Relaxed surfaces of Y5WNbO12 (C2)

Miller indices refer to the conventional cell with roughly a = 12.3 Å, b = 5.8 Å, c = 7.5 Å, beta = 107.8°. A slab's termination, or an adsorbate's site, needn't be the most stable one. Unless it was free, the lattice is the bulk crystal's, which may come from another functional.

A (11-2) slab (4 Nb, 48 O, 4 W and 20 Y atoms), relaxed in r2SCAN with the first 35 atoms held:
76
Lattice="6.7645 0 0 -0.3097 11.8761 0 0 0 27.334" pbc="T T F"
O 4.396 0.472 11.301
O 0.745 2.287 11.348
O 0.82 6.328 11.322
O 4.038 8.262 11.294
W 2.352 7.425 11.406
O 3.41 5.654 11.727
Y 2.245 0.67 12.021
Y 4.864 10.322 11.989
Y 5.328 2.43 12.117
Y 1.647 4.191 12.212
Y 5.463 6.447 12.269
O 0.141 11.135 12.545
Nb 1.243 9.291 12.812
O 3.145 2.572 12.91
O 6.252 4.409 12.921
O 6.23 8.496 12.96
O 2.79 10.475 12.957
O 2.247 7.622 13.376
O 5.964 1.353 13.958
O 1.861 0.571 14.448
O 1.909 4.657 14.455
O 5.022 6.472 14.502
O 5.097 10.514 14.476
W -0.135 11.61 14.559
O 0.923 9.839 14.881
Y 2.687 2.632 15.143
Y 6.523 4.856 15.175
Y 2.841 6.616 15.271
Y 5.924 8.376 15.366
Y 2.976 10.633 15.423
O 4.728 3.445 15.699
Nb 5.83 1.6 15.965
O 0.612 2.784 16.111
O 0.657 6.757 16.063
O 3.765 8.595 16.075
O 3.905 4.856 7.648
O 3.38 2.088 8.033
O 6.528 4.012 8.035
W 4.82 3.247 8.299
O -0.143 8.133 8.294
O 3.042 9.983 8.369
O 5.914 1.48 8.58
Y 0.482 6.102 8.933
Y 4.516 8.444 8.991
Y 0.908 10.023 8.975
Y 4.22 0.064 9.102
Y 1.121 2.231 9.134
O 2.607 6.961 9.364
Nb 3.678 5.109 9.604
O 1.987 0.234 9.729
O 1.912 4.309 9.8
O 5.448 10.292 9.787
O 5.267 6.268 9.855
O 4.72 3.419 10.208
O 1.394 9.059 10.812
O 4.055 0.774 16.108
O -0.249 11.806 16.514
O 3.469 5.546 17.121
O 2.929 2.828 17.536
O 6.152 4.756 17.559
O 6.196 8.856 17.604
O 2.413 10.63 17.607
W 4.47 3.945 17.774
O 5.522 2.141 18.046
Y 0.258 6.834 18.303
Y 3.969 8.984 18.302
Y 3.659 0.616 18.395
Y 0.209 10.886 18.4
Y 0.895 2.979 18.46
O 2.229 7.626 18.857
O 4.835 10.956 19.004
O 1.545 0.937 19.051
Nb 3.332 5.828 19.089
O 1.546 5.017 19.265
O 4.858 7.013 19.269
O 4.291 4.114 19.677

A (11-1) slab (3 Nb, 36 O, 3 W and 15 Y atoms), relaxed in r2SCAN with the first 19 atoms held:
57
Lattice="6.7645 0 0 2.1777 8.3121 0 0 0 27.6067" pbc="T T F"
Y 7.352 4.53 12.156
O 6.574 6.666 12.288
O 4.735 1.506 12.415
O 1.953 2.473 12.362
Nb 3.731 3.264 12.526
O 0.745 0.015 13.02
O 2.629 5.071 12.979
Y 4.423 6.576 13.03
O 5.277 4.304 13.109
Y 7.506 8.168 13.786
Y 1.647 1.449 14.542
O 7.585 3.764 14.529
O 3.41 2.986 14.649
O 5.322 7.998 14.573
W 2.352 4.747 15.023
O 8.142 6.473 15.08
O 4.038 5.564 15.237
O 6.252 1.382 15.281
Y 5.463 3.515 15.451
O 4.592 0.56 6.91
O 0.829 1.767 7.633
Y 3.067 2.053 7.737
Nb 6.133 0.61 7.918
O 2.312 7.273 7.906
O 2.331 4.03 7.951
O 5.113 2.578 8.505
Y 6.939 4.04 8.617
O 5.472 5.669 8.682
Y 3.272 5.612 9.174
O 3.205 1.182 9.846
O 5.841 0.406 9.907
O 7.845 5.385 10.134
Y 6.307 7.076 10.118
W 4.798 2.188 10.49
O 6.605 2.871 10.649
O 3.858 3.898 10.593
O 4.152 7.112 10.793
Y 1.146 0.849 11.048
Y 4.88 7.208 16.716
O 1.917 0.997 16.805
O 2.254 4.176 16.915
O 6.204 5.142 16.855
Nb 8.001 5.924 17.039
Y 6.499 1.003 17.528
O 4.96 2.704 17.451
O 6.923 7.694 17.532
O 2.804 6.976 17.682
Y 2.798 2.524 18.392
O 7.377 2.504 18.877
Y 5.869 4.138 18.901
O 7.692 5.632 19.072
O 5.164 6.552 19.189
O 3.734 4.158 19.621
W 6.829 7.578 19.636
O 4.017 0.922 19.701
Y 3.015 6.142 19.78
O 8.095 7.357 20.899
